Relaxed structures: amorphous Ge23Te39Se38

A learned potential made each cell by melting and quenching, and DFT then relaxed it at 0 K.

A cell of the glass, with its volume free (23 Ge, 38 Se and 39 Te atoms), relaxed in r2SCAN+rVV10:
100
Lattice="14.9972 0 0 0 14.9972 0 0 0 14.9972" pbc="T T T"
Se 2.448 2.068 0.23
Te 4.219 6.576 0.178
Te 6.599 1.329 0.472
Ge 11.314 3.407 0.996
Te 7.2 5.517 0.957
Se 6.948 9.333 1.209
Se 3.732 13.477 1.275
Se 0 14.875 1.574
Se 14.053 11.135 1.75
Ge 5.862 3.386 1.869
Se 13.46 4.017 1.943
Se 9.289 12.137 1.977
Ge 4.966 8.277 2.052
Ge 3.409 3.013 2.185
Se 9.6 2.596 2.374
Te 11.148 8.346 2.484
Te 3.164 10.074 2.591
Ge 2.118 14.56 2.619
Ge 14.379 13.09 3.037
Ge 8.036 10.405 3.055
Te 2.167 5.02 3.272
Te 11.231 0.553 3.363
Ge 13.288 9.567 3.416
Se 14.847 7.709 3.494
Ge 9.254 13.862 3.659
Te 6.943 0.089 3.886
Se 3.212 1.255 3.855
Se 5.782 7.255 4.041
Se 1.54 12.814 4.169
Se 9.492 8.953 4.305
Te 13.273 3.23 4.35
Te 5.998 3.396 4.51
Se 6.361 11.208 4.529
Te 1.915 8.735 4.618
Ge 4.328 5.468 4.677
Se 12.843 13.717 4.659
Te 9.193 4.439 4.935
Te 11.849 5.244 5.493
Te 13.349 10.83 5.692
Se 9.824 12.957 5.774
Ge 7.792 11.914 6.301
Ge 6.779 0.273 6.496
Te 1.169 14.217 6.701
Te 14.803 6.432 6.753
Te 8.368 6.13 7.011
Te 4.535 1.506 7.157
Te 4.185 5.367 7.292
Ge 13.7 8.739 7.265
Se 11.36 8.282 7.432
Se 8.57 10.021 7.408
Te 8.653 1.85 7.551
Se 6.425 13.246 7.701
Te 2.396 12.009 7.771
Se 12.108 0.826 7.853
Te 5.974 9.15 8.079
Te 3.461 7.772 8.476
Se 13.258 12.292 8.592
Te 14.721 2.974 8.751
Se 9.609 5.08 8.951
Se 0.829 0.394 9.159
Ge 11.374 6.697 9.174
Ge 13.609 14.527 9.159
Ge 0.338 11.369 9.253
Te 13.953 5.841 9.37
Se 14.707 9.103 9.458
Se 9.759 11.377 9.572
Te 2.027 4.035 9.739
Se 8.733 0.451 9.756
Te 5.07 1.257 9.817
Ge 10.982 1.06 9.977
Te 6.42 3.706 9.969
Se 7.278 8.091 10.072
Ge 9.18 9.394 10.795
Se 11.376 3.216 10.882
Se 1.304 12.461 11.087
Se 6.213 12.036 11.179
Se 10.979 7.853 11.257
Se 12.44 14.605 11.348
Ge 11.013 12.458 11.527
Te 3.908 9.185 11.785
Te 5.211 5.262 11.856
Te 1.547 7.844 12.17
Te 1.253 4.166 12.435
Te 0.059 1.695 12.61
Se 3.814 14.7 12.743
Ge 12.742 2.835 12.817
Te 12.748 10.91 12.834
Ge 7.895 12.11 12.884
Se 9.524 13.805 12.883
Se 8.976 9.996 13.119
Ge 4.855 12.557 13.073
Te 14.814 12.573 13.243
Te 7.622 4.949 13.303
Te 13.222 5.326 13.427
Se 3.368 10.831 13.718
Se 11.542 1.607 14.43
Te 10.675 5.538 14.636
Se 6.555 12.732 14.733
Te 1.597 7.5 14.926
Ge 4.182 0.448 14.977

A cell of the glass, with its volume free (23 Ge, 38 Se and 39 Te atoms), relaxed in r2SCAN+rVV10:
100
Lattice="14.9647 0 0 0 14.9647 0 0 0 14.9647" pbc="T T T"
Se 0.213 7.112 0.114
Ge 4.711 4.996 0.155
Te 9.681 1.338 0.349
Te 7.925 7.346 0.418
Te 0.092 12.55 0.612
Se 9.332 5.178 0.867
Ge 12.859 11.169 0.875
Ge 1.765 5.559 0.997
Ge 11.932 2.459 1.142
Te 6.187 3.161 1.27
Se 13.55 0.665 1.356
Te 7.11 13.791 1.48
Te 1.937 10.676 1.629
Se 3.788 6.577 1.694
Se 11.054 12.472 1.75
Ge 0.319 8.705 1.911
Se 9.664 8.836 1.854
Te 6.087 11.308 2.075
Te 2.581 0.641 2.294
Se 13.068 9.378 2.408
Se 0.852 4.041 2.625
Se 12.449 6.029 2.658
Ge 12.195 14.278 2.766
Ge 4.833 1.758 2.972
Te 11.608 3.751 3.424
Te 7.902 9.748 3.447
Se 10.371 0.602 3.599
Ge 14.562 5.725 3.748
Te 6.741 0.198 3.84
Se 0.993 7.664 3.924
Te 7.645 5.46 4.05
Se 13.464 13.248 4.553
Se 4.287 3.107 4.91
Se 14.775 1.685 5.08
Se 4.334 10.402 5.141
Te 5.242 6.346 5.215
Te 9.661 6.982 5.204
Se 1.176 11.869 5.579
Te 9.719 14.209 5.672
Te 11.396 11.368 5.83
Se 13.965 5.37 6.033
Te 12.859 8.924 6.136
Se 3.1 0.211 6.217
Te 6.007 8.789 6.174
Ge 13.643 14.941 6.278
Te 6.231 2.443 6.447
Ge 14.84 3.309 6.838
Ge 2.667 10.496 6.843
Ge 1.847 13.426 7.232
Te 11.414 0.682 7.413
Te 9.395 10.119 7.535
Se 6.536 13.428 7.511
Ge 5.011 0.335 7.634
Ge 9.435 5.924 7.572
Te 1.51 8.394 7.777
Te 2.234 3.434 7.925
Se 9.335 3.592 7.918
Se 14.901 14.437 8.28
Se 7.29 6.446 8.44
Ge 11.63 8.736 8.397
Te 12.972 3.115 8.713
Te 3.858 7.232 8.69
Se 3.108 12.051 8.658
Se 11.225 6.515 9.036
Ge 7.212 4.068 9.079
Te 13.524 11.861 9.192
Se 5.867 10.094 9.435
Se 9.408 11.907 9.356
Ge 7.018 12.174 9.55
Se 8.511 0.791 9.62
Te 1.41 5.321 9.726
Te 4.311 1.076 10.013
Se 12.484 9.686 10.33
Te 14.574 3.532 10.921
Ge 6.604 0.41 11.007
Se 8.433 7.617 11.21
Se 10.038 0.327 11.351
Te 4.399 7.069 11.425
Ge 6.363 8.824 11.464
Te 1.09 14.441 11.53
Ge 14.434 12.401 11.591
Se 6.583 13.094 11.67
Se 9.755 4.14 11.963
Te 3.114 11.745 12.141
Te 13.848 0.892 12.516
Te 0.82 10.318 12.462
Ge 9.213 2.005 12.857
Se 6.826 1.699 12.965
Te 12.582 13.371 13.188
Ge 9.382 8.262 13.271
Se 11.544 7.267 13.423
Se 6.244 5.793 13.539
Te 9.276 10.813 13.617
Se 12.161 10.503 13.68
Te 6.44 10.044 13.767
Ge 10.753 5.087 13.922
Se 2.624 4.193 14.209
Se 12.766 3.855 14.388
Te 4.026 13.003 14.462
Te 2.879 0.583 14.556

A cell of the glass, with its volume free (23 Ge, 38 Se and 39 Te atoms), relaxed in r2SCAN+rVV10:
100
Lattice="14.9344 0 0 0 14.9344 0 0 0 14.9344" pbc="T T T"
Te 8.173 7.134 0.321
Te 10.446 0.298 0.406
Se 3.198 13.924 0.386
Se 14.93 11.638 0.696
Te 8.116 3.873 0.786
Ge 2.093 6.361 0.796
Se 4.029 10.373 1.022
Ge 0.267 9.311 1.149
Te 12.845 8.199 1.214
Te 9.883 11.381 1.261
Te 7.985 1.052 1.52
Te 3.388 2.697 1.517
Te 7.291 10.738 1.638
Se 0.156 5.33 1.741
Ge 4.031 12.514 2.095
Te 4.184 6.54 2.324
Ge 1.271 3.525 2.832
Ge 3.601 8.977 2.901
Se 6.25 12.83 2.9
Te 14.309 1.717 3.085
Se 1.244 9.016 3.303
Se 4.072 1.204 3.57
Te 6.087 3.935 3.604
Ge 10.561 10.837 3.712
Ge 12.459 7.94 3.776
Ge 9.273 0.954 3.916
Te 7.77 6.123 3.895
Se 12.927 11.36 3.906
Te 2.183 12.738 3.905
Se 10.927 14.301 3.959
Se 10.203 3.137 4.054
Se 10.187 8.527 4.206
Te 13.112 5.602 4.717
Se 4.916 9.678 4.774
Se 2.122 4.331 4.912
Se 13.569 9.523 5.196
Te 9.287 12.34 5.389
Se 7.56 0.463 5.498
Ge 3.003 2.205 5.466
Te 14.123 2.098 5.776
Ge 6.603 2.621 5.761
Te 3.776 13.526 6.001
Se 1.316 0.759 6.399
Ge 10.148 3.42 6.393
Ge 7.618 6.517 6.556
Se 2.019 8.079 6.633
Ge 4.384 8.292 6.697
Te 11.357 5.678 6.83
Se 5.172 6.085 6.804
Te 8.082 10.117 6.854
Se 4.682 2.354 7.151
Te 14.881 12.406 7.249
Se 7.937 3.953 7.282
Te 11.077 1.438 7.831
Te 2.633 11.825 7.903
Se 6.62 13.645 8.298
Te 0.957 4.124 8.439
Te 12.234 9.301 8.395
Te 5.49 9.81 8.616
Te 14.307 6.296 8.855
Ge 1.409 7.878 8.933
Se 10.346 12.736 9.008
Ge 9.043 10.746 9.23
Se 9.106 1.478 9.537
Se 13.811 12.951 9.456
Ge 8.512 14.09 9.677
Te 4.775 14.378 9.921
Se 10.368 8.966 10.106
Se 1.159 9.972 10.103
Ge 13.771 10.625 10.089
Se 3.118 6.802 10.219
Te 7.619 5.829 10.327
Te 2.263 3.081 10.74
Se 11.402 5.386 10.677
Te 5.841 1.79 10.851
Se 13.255 2.299 10.965
Te 4.089 8.992 11.041
Se 7.405 10.94 11.004
Te 1.672 0.063 11.214
Ge 9.481 5.491 12.063
Se 1.653 12.436 12.122
Te 8.201 13.172 12.113
Ge 12.774 4.246 12.254
Te 5.723 5.432 12.274
Se 13.15 10.265 12.392
Ge 14.485 0.933 12.472
Se 14.604 5.706 12.657
Te 9.857 1.048 12.758
Ge 1.154 3.934 12.987
Te 12.904 13.956 13.153
Ge 14.596 11.975 13.273
Se 9.934 7.416 13.422
Ge 9.622 3.554 13.614
Te 6.015 7.83 13.552
Te 6.006 1.28 13.66
Te 5.236 13.614 13.787
Se 3.045 4.764 14.182
Se 0.265 2.195 14.341
Se 11.835 3.961 14.393
Se 1.522 8.224 14.366

A cell of the glass, with its volume free (23 Ge, 38 Se and 39 Te atoms), relaxed in r2SCAN+rVV10:
100
Lattice="14.9557 0 0 0 14.9557 0 0 0 14.9557" pbc="T T T"
Te 1.677 8.168 0.006
Se 4.587 10.637 0.027
Ge 11.533 10.638 0.094
Se 10.769 8.405 0.22
Se 0.645 1.859 0.392
Te 11.799 3.359 0.394
Ge 8.446 8.9 0.441
Te 3.516 14.568 0.46
Ge 9.768 1.801 0.593
Se 6.202 3.603 0.563
Ge 2.676 10.166 1.391
Se 8.11 11.019 1.416
Se 10.016 14.531 1.417
Te 1.759 4.239 1.464
Ge 12.278 13.751 1.504
Se 7.625 7.013 1.564
Se 0.909 11.703 1.84
Ge 7.934 2.745 1.953
Ge 9.952 6.086 2.157
Se 11.813 11.563 2.281
Te 14.464 5.529 2.61
Se 13.831 0.033 2.76
Te 2.666 6.662 2.771
Te 6.635 0.775 3.112
Te 12.498 3.689 3.059
Se 8.704 4.253 3.58
Te 3.481 9.633 3.825
Te 2.327 14.023 3.831
Te 7.672 10.421 3.896
Te 5.237 11.776 4.065
Te 10.12 7.89 4.236
Te 5.465 4.447 4.301
Te 6.55 7.049 4.527
Te 12.809 7.816 4.596
Ge 13.772 14.214 4.999
Se 10.354 1.568 5.172
Ge 8.048 0.991 5.293
Te 3.046 5.439 5.295
Te 3.837 0.896 5.478
Se 0.765 12.924 5.505
Se 11.938 12.831 5.609
Se 13.809 1.321 6.183
Se 12.989 5.919 6.325
Se 8.295 13.825 6.381
Ge 10.562 14.553 6.506
Te 5.048 7.658 6.814
Te 6.754 2.699 6.888
Te 8.178 5.665 7.296
Te 7.098 9.543 7.307
Te 2.326 1.065 7.702
Te 3.315 11.012 7.671
Se 13.171 9.473 7.981
Ge 13.853 7.203 8.123
Te 1.489 7.277 8.117
Te 9.301 8.062 8.137
Te 5.316 13.049 8.104
Te 10.288 4.182 8.32
Te 14.014 0.117 8.419
Se 4.051 4.264 8.741
Te 11.254 0.26 8.928
Te 8.482 2.101 8.983
Se 0.218 3.533 9.173
Te 1.37 11.978 9.242
Ge 1.971 5.137 9.526
Te 4.045 14.779 9.66
Te 8.83 11.77 9.927
Se 12.753 6.518 10.124
Ge 13.23 9.792 10.361
Se 6.313 6.859 10.467
Ge 13.678 4.447 10.774
Ge 4.812 5.072 10.849
Se 12.938 12.111 10.769
Te 8.094 14.116 11.099
Te 11.438 3.238 11.28
Se 0.149 8.725 11.398
Se 11.209 9.005 11.362
Se 3.799 9.416 11.362
Ge 1.681 10.535 11.382
Ge 10.79 11.325 11.56
Se 5.727 3.069 11.808
Se 2.673 5.564 11.775
Se 1.933 1.41 12.037
Te 12.796 1.041 12.272
Te 5.822 13.067 12.311
Ge 6.918 7.063 12.757
Se 14.631 4.66 12.932
Se 1.574 12.302 12.993
Ge 0.044 2.282 13.079
Se 8.689 5.515 13.121
Se 7.667 9.256 13.12
Se 8.866 1.735 13.308
Ge 7.361 3.583 13.455
Ge 3.856 8.783 13.663
Se 10.108 12.056 13.719
Se 4.976 6.699 14.08
Se 13.579 9.929 14.13
Ge 3.022 2.046 14.276
Se 13.491 13.736 14.399
Ge 14.891 11.822 14.621
Te 6.155 14.229 14.827

A cell of the glass, with its volume free (23 Ge, 38 Se and 39 Te atoms), relaxed in r2SCAN+rVV10:
100
Lattice="14.895 0 0 0 14.895 0 0 0 14.895" pbc="T T T"
Se 3.682 6.64 0.285
Te 0.154 13.563 0.272
Se 11.473 0.633 0.532
Se 1.863 10.112 0.673
Te 8.899 4.509 0.806
Te 7.615 9.499 0.823
Se 4.432 14.641 1.042
Ge 6.753 0.263 1.232
Ge 12.565 9.997 1.268
Se 5.243 10.19 1.31
Se 11.228 11.968 1.331
Se 11.075 8.162 1.63
Te 2.426 3.329 1.741
Se 0.144 6.668 1.854
Se 7.874 13.206 1.943
Te 14.748 2.479 2.134
Se 6.841 4.297 2.296
Ge 0.928 8.846 2.428
Ge 3.49 1.149 2.728
Ge 7.015 2.022 2.944
Se 14.087 10.36 3.029
Se 10.5 3.643 3.67
Te 1.493 14.656 3.67
Te 8.511 7.53 3.77
Se 13.94 6.491 3.926
Te 3.101 12.448 4.147
Te 9.193 1.52 4.325
Se 2.32 8.583 4.347
Se 5.123 1.732 4.391
Te 7.038 13.597 4.602
Te 5.976 7.288 4.758
Se 2.39 4.877 4.988
Ge 9.57 5.436 4.997
Te 7.986 11.032 4.959
Se 11.944 12.132 5.187
Ge 1.021 6.762 5.27
Te 12.805 0.403 5.612
Te 14.15 2.832 5.833
Se 7.871 4.376 6.292
Se 11.42 6.324 6.256
Se 0.285 10.464 6.297
Ge 9.961 11.72 6.482
Te 1.621 1.673 6.785
Te 3.197 12.363 6.849
Te 3.902 4.922 7.102
Ge 13.167 11.444 7.138
Se 6.377 7.96 7.161
Se 0.174 6.909 7.521
Te 5.739 13.411 7.49
Te 10.143 2.821 7.917
Te 11.138 9.723 7.94
Ge 7.339 5.925 8.031
Te 9.641 13.762 8.024
Ge 13.816 0.419 8.124
Ge 0.801 9.12 8.205
Ge 10.794 5.327 8.347
Te 2.086 3.574 8.709
Te 5.962 1.711 8.771
Se 3.099 9.059 8.924
Se 13.675 12.843 8.908
Se 9.146 6.806 9.268
Te 5.878 4.435 9.628
Te 11.807 1.596 9.707
Te 12.682 5.76 10.048
Te 7.392 10.63 10.129
Ge 9.358 12.285 10.132
Te 5.253 12.358 10.097
Te 2.834 14.875 10.092
Te 14.443 10.047 10.313
Se 11.04 10.578 10.324
Se 7.519 0.705 10.551
Ge 2.692 8.187 11.12
Te 14.569 2.872 11.164
Te 0.345 14.791 11.278
Se 3.166 5.874 11.369
Se 0.386 7.93 11.524
Te 9.323 3.632 11.782
Ge 11.077 5.51 12.115
Te 9.918 13.918 12.133
Se 4.091 9.586 12.481
Se 12.34 12.891 12.452
Ge 6.281 14.786 12.504
Te 3.772 0.487 12.667
Se 6.803 6.963 12.726
Se 10.106 7.633 12.675
Te 0.558 12.199 12.811
Ge 4.736 5.912 13.157
Te 12.56 1.874 13.265
Te 1.441 3.326 13.285
Se 6.168 12.488 13.278
Ge 7.618 4.794 13.436
Se 5.477 3.691 13.491
Se 12.524 5.34 14.045
Se 7.612 1.104 14.081
Se 13.451 9.3 14.086
Te 8.461 11.829 14.228
Ge 11.806 7.583 14.333
Ge 14.818 1.599 14.529
Ge 3.789 8.96 14.775
Ge 12.418 13.48 14.799

A cell of the glass, with its volume free (23 Ge, 38 Se and 39 Te atoms), relaxed in r2SCAN+rVV10:
100
Lattice="14.8886 0 0 0 14.8886 0 0 0 14.8886" pbc="T T T"
Te 4.733 10.869 0.126
Te 11.977 12.384 0.059
Ge 2.165 11.411 0.153
Te 4.478 4.28 0.343
Te 8.257 9.464 0.375
Te 3.11 6.74 0.497
Se 10.56 1.647 0.575
Te 6.313 1.151 0.796
Ge 1.242 1.574 0.86
Se 14.271 0.075 1.038
Ge 14.137 5.181 1.207
Ge 9.323 14.668 1.386
Se 11.8 4.833 1.455
Te 3.087 0.15 2.164
Te 0.019 7.502 2.205
Te 0.729 11.404 2.35
Te 0.841 3.574 2.492
Te 10.925 8.765 2.486
Te 11.088 13.17 2.556
Te 3.699 8.243 2.718
Te 5.225 11.949 2.667
Ge 0.77 13.976 2.731
Te 7.778 10.609 2.783
Se 7.665 0.614 2.91
Te 7.039 6.939 3.247
Se 5.038 3.373 3.806
Te 7.445 4.203 3.789
Ge 9.404 7.397 4.134
Te 13.102 8.179 4.13
Te 2.183 6.804 4.565
Se 10.473 5.327 4.701
Se 0.042 14.657 4.913
Se 12.364 2.7 5.284
Se 9.687 14.372 5.353
Te 5.223 10.158 5.494
Se 12.517 11.763 5.46
Te 6.252 12.716 5.65
Se 9.595 9.079 5.843
Te 4.172 14.516 5.822
Se 2.312 2.539 5.906
Ge 4.279 3.911 5.994
Se 1.434 11.031 6.162
Ge 14.627 12.705 6.194
Ge 10.785 1.341 6.388
Se 3.993 6.238 6.36
Se 14.713 5.406 6.631
Ge 11.079 13.057 6.818
Ge 9.569 4.868 6.885
Se 8.852 2.553 7.027
Ge 13.017 3.874 7.307
Se 7.549 5.986 7.413
Ge 1.16 3.685 7.638
Ge 8.335 8.208 7.648
Te 13.039 9.075 7.639
Se 5.621 3.072 7.802
Se 12.021 0.019 8.022
Te 6.251 9.737 8.085
Se 9.704 11.796 8.296
Ge 4.291 14.351 8.438
Ge 1.569 11.62 8.487
Se 14.771 13.297 8.508
Se 14.314 2.414 8.65
Te 11.327 5.213 8.716
Se 6.589 14.565 8.992
Ge 11.103 10.001 9.075
Se 3.751 12.174 9.26
Se 2.372 4.669 9.447
Se 2.81 0.917 9.619
Ge 4.023 2.977 9.568
Te 4.697 7.697 9.597
Se 9.518 8.332 9.72
Te 9.905 1.025 10.037
Ge 14.003 9.141 10.004
Se 1.323 9.963 10.177
Se 14.255 6.924 10.821
Se 12.288 10.401 11.112
Te 7.265 11.073 11.338
Te 6.777 13.799 11.465
Se 5.233 2.911 11.615
Se 8.402 2.054 11.946
Te 3.322 6.507 11.912
Te 0.119 13.244 11.948
Te 5.23 9.168 11.951
Se 11.119 14.583 11.952
Te 14.209 1.031 12.503
Se 11.883 3.483 12.58
Ge 5.213 5.012 12.828
Ge 13.469 7.221 13.043
Ge 10.413 1.671 13.128
Te 7.42 6.46 13.076
Se 11.102 7.158 13.161
Te 2.477 13.254 13.248
Te 1.677 2.185 13.251
Te 9.616 11.464 13.716
Se 14.753 5.384 13.804
Te 1.533 9.215 13.8
Se 13.865 9.38 13.955
Ge 10.88 5.003 14.128
Se 8.572 4.705 14.623
Te 7.541 13.595 14.67
